Relaxed structures from a DFT study of one Ne atom in hydrogenated amorphous silicon carbide (SiC:H) with 42% H (modelled as Si40C44H60)

They can include metastable forms, forms that only their symmetry keeps from distorting, and reference structures, such as a clean host or a free molecule. Many lattices were held, and may come from another functional. Learned potentials proposed many of the starting structures, and made any amorphous part.

A cell of the film with one added Ne (44 C, 60 H, 1 Ne and 40 Si atoms), relaxed in r2SCAN+rVV10:
145
Lattice="11.3069 0.6532 0.2007 0.643 11.8084 0.0345 0.1989 0.0314 11.1319" pbc="T T T"
Si 8.944 5.253 0.348
C 3.984 2.946 0.421
H 3.015 10.236 0.536
H 11.136 6.168 0.558
C 10.326 12.165 0.552
H 3.512 2.003 0.665
H 1.642 6.025 0.668
Si 9.096 2.138 0.798
C 7.172 2.273 0.774
Si 5.706 5.466 0.938
H 5.452 6.939 0.92
Si 1.426 8.451 0.892
C 10.835 9.247 1.059
Si 6.565 0.579 1.228
C 10.325 6.082 1.29
H 1.553 4.36 1.495
C 7.45 5.127 1.619
H 5.545 10.255 1.646
H 5.222 0.721 1.813
Si 3.983 4.12 1.852
C 8.173 8.243 1.852
Si 10.053 7.812 2.044
Si 10.069 10.926 2.003
H 10.697 5.433 2.089
H 2.999 1.081 2.205
Si 7.51 3.351 2.291
C 2.213 4.528 2.349
C 9.307 2.811 2.525
C 8.225 11.415 2.533
H 10.099 3.556 2.613
C 2.138 8.467 2.613
H 2.07 5.535 2.737
Si 7.552 6.648 2.685
C 5.62 9.982 2.709
H 2.777 7.6 2.82
H 5.02 9.074 2.796
H 2.749 9.367 2.755
Si 7.494 9.733 3.006
H 1.913 3.821 3.13
C 3.446 1.118 3.201
H 9.403 2.087 3.334
H 0.434 6.211 3.275
Si 4.628 2.625 3.454
H 5.326 5.868 3.494
C 6.538 2.5 3.598
H 5.395 7.616 3.635
H 8.666 6.439 3.658
C 5.992 6.71 3.728
C 10.988 7.608 3.781
Si 0.722 8.535 3.807
C 10.911 10.677 3.752
Si 4.843 11.306 3.833
H 2.609 1.318 3.894
H 11.526 11.565 3.993
Si 7.096 0.747 4.058
H 8.058 4.901 4.566
H 3.788 10.588 4.616
H 3.296 5.602 4.821
C 8.045 9.646 4.906
H 0.934 4.245 4.967
C 6.148 11.93 4.984
H 9.302 1.315 5.146
C 4.507 3.196 5.222
H 1.299 8.679 5.173
Si 9.652 10.686 5.212
C 8.472 0.627 5.345
Si 6.402 3.352 5.259
C 7.463 4.852 5.494
Si 6.591 6.499 5.473
Si 10.39 7.166 5.608
H 1.469 2.743 5.68
C 1.473 3.832 5.831
Si 3.255 4.442 5.763
Si 8.28 8.027 5.839
Si 6.725 10.514 6.035
Si 4.885 1.52 6.069
H 9.465 3.332 6.124
H 2.601 0.759 6.278
H 11.473 7.882 6.33
H 5.637 9.518 6.297
H 5.471 6.577 6.447
C 6.54 2.138 6.644
Si 8.805 4.515 6.754
C 3.383 0.966 7.021
H 10.951 9.507 6.997
C 10.231 10.328 6.991
H 0.79 11.719 7.02
Si 7.796 0.855 7.096
H 3.613 5.019 7.081
C 10.165 5.801 7.067
H 11.09 2.502 7.277
Si 0.414 4.156 7.367
H 2.644 7.966 7.472
H 4.164 11.852 7.62
H 2.993 1.734 7.698
C 8.355 8.142 7.71
C 7.457 11.153 7.672
H 5.454 4.271 7.834
Si 11.065 11.652 8.015
Si 6.411 3.164 8.082
Si 8.762 9.855 8.123
C 11.098 3.142 8.163
H 7.381 7.923 8.161
H 11.505 8.414 8.233
H 6.546 6.255 8.314
C 8.061 3.994 8.388
Si 9.658 7.003 8.549
H 3.218 10.573 8.549
H 0.549 2.048 8.628
C 2.756 7.873 8.564
C 9.017 0.994 8.684
H 2.464 4.264 8.737
C 1.501 4.789 8.817
H 3.816 7.639 8.751
H 4.594 2.147 9.056
Si 9.457 2.906 9.057
C 11.217 7.88 9.153
H 5.202 11.229 9.23
Si 6.512 11.912 9.2
C 5.659 1.967 9.27
Si 7.306 5.468 9.309
Si 1.614 6.59 9.337
Si 2.371 9.597 9.264
C 11.883 10.775 9.426
H 1.004 4.348 9.701
H 5.032 4.915 9.885
C 9.141 9.768 9.966
C 8.632 6.529 10.131
Si 10.865 9.354 10.233
H 0.927 0.727 10.334
Si 9.193 11.632 10.311
C 5.99 4.744 10.398
H 3.63 3.4 10.699
H 6.722 8.54 10.677
Si 0.93 11.222 10.682
Si 5.927 2.889 10.841
C 9.811 3.56 10.811
C 7.377 11.565 10.794
H 10.908 3.666 10.885
Si 8.172 8.326 10.959
H 7.192 10.511 11
C 2.117 6.874 11.139
H 3.223 6.895 11.147
C 2.313 9.975 11.135
Ne 4.317 11.936 11.222

A cell of the film with one added Ne (44 C, 60 H, 1 Ne and 40 Si atoms), relaxed in r2SCAN+rVV10:
145
Lattice="11.3069 0.6532 0.2007 0.643 11.8084 0.0345 0.1989 0.0314 11.1319" pbc="T T T"
C 3.99 2.865 0.403
Si 8.948 5.265 0.356
H 2.996 10.46 0.509
H 3.591 1.871 0.612
H 11.135 6.177 0.554
C 10.304 12.192 0.555
H 1.585 6.139 0.696
Si 9.085 2.157 0.805
C 7.166 2.283 0.781
Si 1.448 8.549 0.891
Si 5.697 5.443 0.953
H 5.426 6.908 0.967
C 10.848 9.289 1.062
Si 6.555 0.59 1.239
C 10.331 6.101 1.295
H 1.552 4.39 1.411
C 7.45 5.135 1.626
H 5.546 10.285 1.663
H 5.209 0.728 1.818
Si 3.962 4.06 1.824
C 8.191 8.258 1.861
Si 10.075 7.838 2.047
Si 10.063 10.951 2.007
H 10.708 5.456 2.094
H 3.007 1.06 2.203
Si 7.504 3.36 2.299
C 2.195 4.51 2.286
C 9.3 2.823 2.534
C 8.218 11.43 2.542
H 10.088 3.571 2.626
C 2.15 8.533 2.615
H 2.083 5.514 2.694
Si 7.562 6.659 2.686
C 5.62 9.989 2.719
H 2.79 7.661 2.805
H 5.023 9.078 2.786
H 2.759 9.43 2.783
H 1.85 3.796 3.043
Si 7.494 9.744 3.014
C 3.434 1.103 3.209
H 9.401 2.093 3.339
H 0.459 6.24 3.282
Si 4.614 2.614 3.457
H 5.335 5.882 3.492
C 6.527 2.506 3.599
H 5.405 7.629 3.638
H 8.677 6.445 3.658
C 6.001 6.724 3.729
C 11.008 7.635 3.783
Si 0.73 8.572 3.808
C 10.903 10.703 3.76
H 2.586 1.305 3.887
Si 4.838 11.301 3.852
H 11.51 11.596 4.003
Si 7.086 0.758 4.067
H 8.062 4.909 4.561
H 3.791 10.576 4.64
H 3.284 5.608 4.785
C 8.039 9.661 4.915
H 0.927 4.249 4.968
C 6.14 11.941 4.996
H 9.281 1.335 5.171
C 4.5 3.21 5.218
H 1.305 8.715 5.175
Si 9.642 10.704 5.22
Si 6.397 3.365 5.255
C 8.455 0.639 5.36
C 7.469 4.861 5.489
Si 6.6 6.51 5.473
Si 10.401 7.194 5.609
H 1.474 2.759 5.697
Si 3.251 4.463 5.747
C 1.472 3.849 5.834
Si 8.285 8.043 5.845
Si 6.713 10.524 6.046
Si 4.878 1.539 6.074
H 9.479 3.352 6.131
H 2.595 0.779 6.292
H 11.48 7.914 6.333
H 5.629 9.523 6.298
H 5.482 6.587 6.449
C 6.532 2.158 6.643
Si 8.814 4.537 6.753
C 3.38 0.989 7.031
H 10.93 9.527 7.011
C 10.212 10.349 6.998
Si 7.772 0.867 7.11
H 3.617 5.062 7.052
C 10.173 5.827 7.066
H 12.068 12.403 7.208
H 11.109 2.534 7.294
Si 0.422 4.188 7.374
H 2.616 8.045 7.483
H 4.166 11.876 7.629
H 2.992 1.756 7.709
C 8.355 8.156 7.718
C 7.425 11.164 7.695
H 5.455 4.294 7.835
Si 11.044 11.68 8.011
Si 6.418 3.19 8.077
Si 8.746 9.872 8.136
C 11.104 3.176 8.178
H 7.381 7.926 8.164
H 11.502 8.448 8.234
H 6.537 6.28 8.338
C 8.064 4.022 8.386
H 3.197 10.639 8.529
H 0.553 2.088 8.649
Si 9.665 7.024 8.553
C 2.749 7.944 8.572
C 9.001 1.018 8.687
H 2.482 4.319 8.734
H 3.812 7.712 8.735
C 1.517 4.839 8.819
H 4.614 2.177 9.048
Si 9.456 2.93 9.06
C 11.218 7.916 9.155
Si 6.484 11.937 9.228
C 5.677 1.99 9.259
Si 7.308 5.487 9.32
Si 1.62 6.646 9.343
Si 2.36 9.674 9.268
H 5.138 11.319 9.339
C 11.869 10.818 9.424
H 1.027 4.394 9.705
H 5.031 4.918 9.891
C 9.143 9.792 9.975
C 8.648 6.538 10.137
Si 10.869 9.391 10.233
H 0.855 0.803 10.299
Si 9.18 11.655 10.317
C 5.99 4.749 10.404
H 3.617 3.295 10.681
H 6.777 8.531 10.662
Si 0.894 11.288 10.668
Si 5.937 2.893 10.835
C 9.807 3.575 10.819
C 7.366 11.578 10.805
H 10.903 3.676 10.894
Ne 4.71 8.828 10.924
Si 8.205 8.337 10.968
H 7.185 10.521 11.002
C 2.114 6.952 11.147
C 2.302 10.107 11.14
H 3.216 6.91 11.176
